Relaxed structures from a DFT study of Ir(MeCp)(cod) adsorbed on Ir(111) precovered with 5.6 NH per nm²

They can include metastable forms and reference structures, such as a clean host or a free molecule. Learned potentials proposed many of the starting structures, and made any amorphous part.

A slab (C14H28Ir151N9), relaxed in rev-vdW-DF2 with the first 100 atoms held:
202
Lattice="13.643 0 0 -6.8215 11.8152 0 0 0 32.5" pbc="T T F"
Ir 1.364 0.788 6
Ir 4.093 0.788 6
Ir 6.821 0.788 6
Ir 9.55 0.788 6
Ir 12.279 0.788 6
Ir 0 3.151 6
Ir 2.729 3.151 6
Ir 5.457 3.151 6
Ir 8.186 3.151 6
Ir 10.914 3.151 6
Ir -1.364 5.514 6
Ir 1.364 5.514 6
Ir 4.093 5.514 6
Ir 6.822 5.514 6
Ir 9.55 5.514 6
Ir -2.729 7.877 6
Ir 0 7.877 6
Ir 2.729 7.877 6
Ir 5.457 7.877 6
Ir 8.186 7.877 6
Ir -4.093 10.24 6
Ir -1.364 10.24 6
Ir 1.364 10.24 6
Ir 4.093 10.24 6
Ir 6.822 10.24 6
Ir 0 0 8.228
Ir 2.729 0 8.228
Ir 5.457 0 8.228
Ir 8.186 0 8.228
Ir 10.914 0 8.228
Ir -1.364 2.363 8.228
Ir 1.364 2.363 8.228
Ir 4.093 2.363 8.228
Ir 6.822 2.363 8.228
Ir 9.55 2.363 8.228
Ir -2.729 4.726 8.228
Ir 0 4.726 8.228
Ir 2.729 4.726 8.228
Ir 5.457 4.726 8.228
Ir 8.186 4.726 8.228
Ir -4.093 7.089 8.228
Ir -1.364 7.089 8.228
Ir 1.364 7.089 8.228
Ir 4.093 7.089 8.228
Ir 6.821 7.089 8.228
Ir -5.457 9.452 8.228
Ir -2.729 9.452 8.228
Ir 0 9.452 8.228
Ir 2.729 9.452 8.228
Ir 5.457 9.452 8.228
Ir 0 1.575 10.456
Ir 2.729 1.575 10.456
Ir 5.457 1.575 10.456
Ir 8.186 1.575 10.456
Ir 10.914 1.575 10.456
Ir -1.364 3.938 10.456
Ir 1.364 3.938 10.456
Ir 4.093 3.938 10.456
Ir 6.822 3.938 10.456
Ir 9.55 3.938 10.456
Ir -2.729 6.301 10.456
Ir 0 6.301 10.456
Ir 2.729 6.301 10.456
Ir 5.457 6.301 10.456
Ir 8.186 6.301 10.456
Ir -4.093 8.665 10.456
Ir -1.364 8.665 10.456
Ir 1.364 8.665 10.456
Ir 4.093 8.665 10.456
Ir 6.821 8.665 10.456
Ir -5.457 11.027 10.456
Ir -2.729 11.027 10.456
Ir 0 11.027 10.456
Ir 2.729 11.027 10.456
Ir 5.457 11.027 10.456
Ir 1.364 0.788 12.684
Ir 4.093 0.788 12.684
Ir 6.821 0.788 12.684
Ir 9.55 0.788 12.684
Ir 12.279 0.788 12.684
Ir 0 3.151 12.684
Ir 2.729 3.151 12.684
Ir 5.457 3.151 12.684
Ir 8.186 3.151 12.684
Ir 10.914 3.151 12.684
Ir -1.364 5.514 12.684
Ir 1.364 5.514 12.684
Ir 4.093 5.514 12.684
Ir 6.822 5.514 12.684
Ir 9.55 5.514 12.684
Ir -2.729 7.877 12.684
Ir 0 7.877 12.684
Ir 2.729 7.877 12.684
Ir 5.457 7.877 12.684
Ir 8.186 7.877 12.684
Ir -4.093 10.24 12.684
Ir -1.364 10.24 12.684
Ir 1.364 10.24 12.684
Ir 4.093 10.24 12.684
Ir 6.822 10.24 12.684
Ir 13.639 0 14.848
Ir 8.187 0.006 14.893
Ir 1.365 2.36 14.931
Ir 4.09 2.372 14.89
Ir 6.814 2.362 14.918
Ir 9.549 2.367 14.871
Ir 12.282 2.354 14.932
Ir 0 4.728 14.856
Ir 2.726 4.735 14.925
Ir 5.453 4.726 14.851
Ir 8.183 4.719 14.92
Ir 10.916 4.717 14.912
Ir -4.092 7.096 14.888
Ir -1.369 7.083 14.927
Ir 1.355 7.095 14.919
Ir 4.102 7.088 14.896
Ir 6.827 7.076 14.9
Ir -0.002 9.437 14.926
Ir -5.454 9.455 14.911
Ir -2.725 9.458 14.879
Ir 2.733 9.455 14.885
Ir 5.458 9.456 14.919
Ir -4.088 11.814 14.922
Ir -1.359 11.806 14.916
Ir 4.091 11.812 14.93
Ir -0.002 1.558 17.132
Ir 8.147 1.6 17.127
Ir 10.895 1.574 17.126
Ir -1.314 3.914 17.119
Ir 6.771 3.914 17.118
Ir -2.731 6.292 17.145
Ir 2.731 6.311 17.117
Ir 5.499 6.311 17.147
Ir -1.376 8.624 17.137
Ir 6.824 8.615 17.065
Ir -4.132 8.698 17.145
Ir -5.502 11.003 17.13
Ir 0.045 11.035 17.122
Ir 5.499 1.539 17.152
Ir 2.742 1.606 17.155
Ir 1.422 3.908 17.157
Ir 9.548 3.939 17.225
Ir 4.062 3.976 17.162
Ir -0.035 6.311 17.151
Ir 8.188 6.339 17.153
Ir 4.16 8.654 17.171
Ir -2.736 11.02 17.223
Ir 2.757 11.027 17.162
Ir 5.403 11.002 17.164
Ir 1.32 8.632 17.305
N 4.1 0.843 18.434
N 9.525 2.288 18.418
N 0.044 4.717 18.388
N 5.457 4.738 18.406
N 9.535 5.577 18.435
N 2.813 7.827 18.43
N -2.727 9.374 18.428
N 1.37 10.315 18.444
N 6.795 11.796 18.399
H 0.053 4.687 19.413
H 5.471 4.745 19.431
H 6.809 11.791 19.423
H 4.11 0.853 19.459
H 9.516 2.299 19.46
H 9.508 5.579 19.46
H 2.836 7.807 19.454
H -2.734 9.359 19.453
H 1.357 10.338 19.469
H 6.38 2.483 19.84
H -2.299 4.214 19.778
H 7.755 0.669 20.034
H 11.809 1.617 20.222
H 8.013 4.106 20.166
C 11.437 3.754 20.763
C 6.793 2.401 20.861
C 7.413 1.006 21.028
C 11.686 2.373 20.997
C 7.838 3.497 21.063
H 6.66 0.264 21.364
H -3.061 6.353 21.405
H 5.95 2.553 21.556
H 9.285 0.173 21.842
C 8.605 1.028 21.965
Ir 9.679 2.858 21.974
C -2.296 4.433 22.029
C -2.463 5.908 22.215
H -1.482 6.412 22.204
C 8.036 4.143 22.335
H 8.342 5.198 22.304
C 11.722 2.178 22.424
H 11.922 1.238 22.934
C 11.558 3.462 23.059
H -2.952 6.141 23.171
C 8.562 1.628 23.279
H 6.406 1.765 23.438
H 6.219 4.149 23.53
C 7.26 3.775 23.588
C 7.295 2.261 23.857
H 9.225 1.185 24.031
H -2.052 3.661 24.127
H 7.728 4.303 24.435
H 7.26 2.076 24.942

A slab (C14H28Ir151N9), relaxed in rev-vdW-DF2 with the first 100 atoms held:
202
Lattice="13.643 0 0 -6.8215 11.8152 0 0 0 32.5" pbc="T T F"
Ir 1.364 0.788 6
Ir 4.093 0.788 6
Ir 6.821 0.788 6
Ir 9.55 0.788 6
Ir 12.279 0.788 6
Ir 0 3.151 6
Ir 2.729 3.151 6
Ir 5.457 3.151 6
Ir 8.186 3.151 6
Ir 10.914 3.151 6
Ir -1.364 5.514 6
Ir 1.364 5.514 6
Ir 4.093 5.514 6
Ir 6.822 5.514 6
Ir 9.55 5.514 6
Ir -2.729 7.877 6
Ir 0 7.877 6
Ir 2.729 7.877 6
Ir 5.457 7.877 6
Ir 8.186 7.877 6
Ir -4.093 10.24 6
Ir -1.364 10.24 6
Ir 1.364 10.24 6
Ir 4.093 10.24 6
Ir 6.822 10.24 6
Ir 0 0 8.228
Ir 2.729 0 8.228
Ir 5.457 0 8.228
Ir 8.186 0 8.228
Ir 10.914 0 8.228
Ir -1.364 2.363 8.228
Ir 1.364 2.363 8.228
Ir 4.093 2.363 8.228
Ir 6.822 2.363 8.228
Ir 9.55 2.363 8.228
Ir -2.729 4.726 8.228
Ir 0 4.726 8.228
Ir 2.729 4.726 8.228
Ir 5.457 4.726 8.228
Ir 8.186 4.726 8.228
Ir -4.093 7.089 8.228
Ir -1.364 7.089 8.228
Ir 1.364 7.089 8.228
Ir 4.093 7.089 8.228
Ir 6.821 7.089 8.228
Ir -5.457 9.452 8.228
Ir -2.729 9.452 8.228
Ir 0 9.452 8.228
Ir 2.729 9.452 8.228
Ir 5.457 9.452 8.228
Ir 0 1.575 10.456
Ir 2.729 1.575 10.456
Ir 5.457 1.575 10.456
Ir 8.186 1.575 10.456
Ir 10.914 1.575 10.456
Ir -1.364 3.938 10.456
Ir 1.364 3.938 10.456
Ir 4.093 3.938 10.456
Ir 6.822 3.938 10.456
Ir 9.55 3.938 10.456
Ir -2.729 6.301 10.456
Ir 0 6.301 10.456
Ir 2.729 6.301 10.456
Ir 5.457 6.301 10.456
Ir 8.186 6.301 10.456
Ir -4.093 8.665 10.456
Ir -1.364 8.665 10.456
Ir 1.364 8.665 10.456
Ir 4.093 8.665 10.456
Ir 6.821 8.665 10.456
Ir -5.457 11.027 10.456
Ir -2.729 11.027 10.456
Ir 0 11.027 10.456
Ir 2.729 11.027 10.456
Ir 5.457 11.027 10.456
Ir 1.364 0.788 12.684
Ir 4.093 0.788 12.684
Ir 6.821 0.788 12.684
Ir 9.55 0.788 12.684
Ir 12.279 0.788 12.684
Ir 0 3.151 12.684
Ir 2.729 3.151 12.684
Ir 5.457 3.151 12.684
Ir 8.186 3.151 12.684
Ir 10.914 3.151 12.684
Ir -1.364 5.514 12.684
Ir 1.364 5.514 12.684
Ir 4.093 5.514 12.684
Ir 6.822 5.514 12.684
Ir 9.55 5.514 12.684
Ir -2.729 7.877 12.684
Ir 0 7.877 12.684
Ir 2.729 7.877 12.684
Ir 5.457 7.877 12.684
Ir 8.186 7.877 12.684
Ir -4.093 10.24 12.684
Ir -1.364 10.24 12.684
Ir 1.364 10.24 12.684
Ir 4.093 10.24 12.684
Ir 6.822 10.24 12.684
Ir 13.639 -0.001 14.848
Ir 8.187 0.008 14.895
Ir 1.364 2.357 14.927
Ir 4.091 2.371 14.889
Ir 6.814 2.361 14.922
Ir 9.549 2.366 14.871
Ir 12.282 2.353 14.931
Ir -0.001 4.728 14.854
Ir 2.726 4.737 14.92
Ir 5.455 4.725 14.851
Ir 8.183 4.718 14.923
Ir 10.916 4.718 14.911
Ir -4.093 7.097 14.889
Ir -1.369 7.083 14.926
Ir 1.354 7.096 14.917
Ir 4.103 7.089 14.895
Ir 6.827 7.076 14.9
Ir -0.002 9.438 14.928
Ir -5.454 9.454 14.912
Ir -2.725 9.458 14.88
Ir 2.733 9.455 14.884
Ir 5.458 9.455 14.919
Ir -4.088 11.813 14.92
Ir -1.359 11.807 14.918
Ir 4.091 11.813 14.931
Ir 0 1.558 17.135
Ir 2.741 1.604 17.149
Ir 8.15 1.603 17.133
Ir 10.896 1.576 17.124
Ir -1.315 3.912 17.12
Ir 1.423 3.907 17.142
Ir 6.77 3.911 17.127
Ir 4.062 3.975 17.149
Ir -2.733 6.293 17.144
Ir 2.73 6.313 17.116
Ir 5.498 6.309 17.147
Ir -1.376 8.623 17.14
Ir 6.824 8.614 17.065
Ir -4.133 8.698 17.145
Ir -5.502 11.003 17.132
Ir 0.044 11.036 17.123
Ir 5.499 1.539 17.159
Ir 9.551 3.939 17.226
Ir -0.035 6.313 17.157
Ir 8.187 6.339 17.155
Ir 4.161 8.656 17.171
Ir -2.737 11.021 17.223
Ir 2.757 11.027 17.159
Ir 5.404 11.001 17.162
Ir 1.319 8.634 17.308
N 4.095 0.845 18.435
N 9.534 2.292 18.431
N 0.053 4.711 18.373
N 5.448 4.734 18.406
N 9.534 5.576 18.432
N 2.814 7.83 18.43
N -2.729 9.375 18.429
N 1.372 10.32 18.446
N 6.793 11.796 18.4
H 0.048 4.672 19.414
H 5.444 4.744 19.431
H 6.796 11.79 19.424
H 4.093 0.856 19.459
H 9.525 2.28 19.456
H 9.528 5.568 19.458
H 2.833 7.803 19.455
H -2.741 9.366 19.454
H 1.362 10.342 19.47
H -2.089 4.088 19.669
H 2.893 5.378 19.822
H 2.157 3.212 19.879
H 0.917 6.495 20.386
H 11.933 1.592 20.583
C -2.108 4.306 20.739
C 2.583 5.099 20.844
H -2.176 6.557 20.814
C 2.388 3.575 20.896
H 3.327 3.062 21.194
C 1.295 5.849 21.19
C -2.159 5.608 21.35
H 3.393 5.426 21.519
C 11.552 1.844 21.585
H 0.82 2.191 21.584
H 10.532 1.431 21.67
C 1.25 3.175 21.815
C 11.546 3.328 21.788
Ir -0.269 4.646 22.012
H 12.171 1.331 22.336
C 0.985 6.266 22.536
H 0.406 7.194 22.631
C -2.276 5.424 22.776
C -2.23 4.031 23.041
C 1.172 3.614 23.185
H 3.217 4.305 23.323
H -2.348 6.213 23.52
C 1.871 5.979 23.736
H 2.772 6.624 23.724
C 2.251 4.492 23.819
H 0.668 2.937 23.886
H 11.384 3.567 24.024
H 1.305 6.256 24.639
H 2.39 4.199 24.871
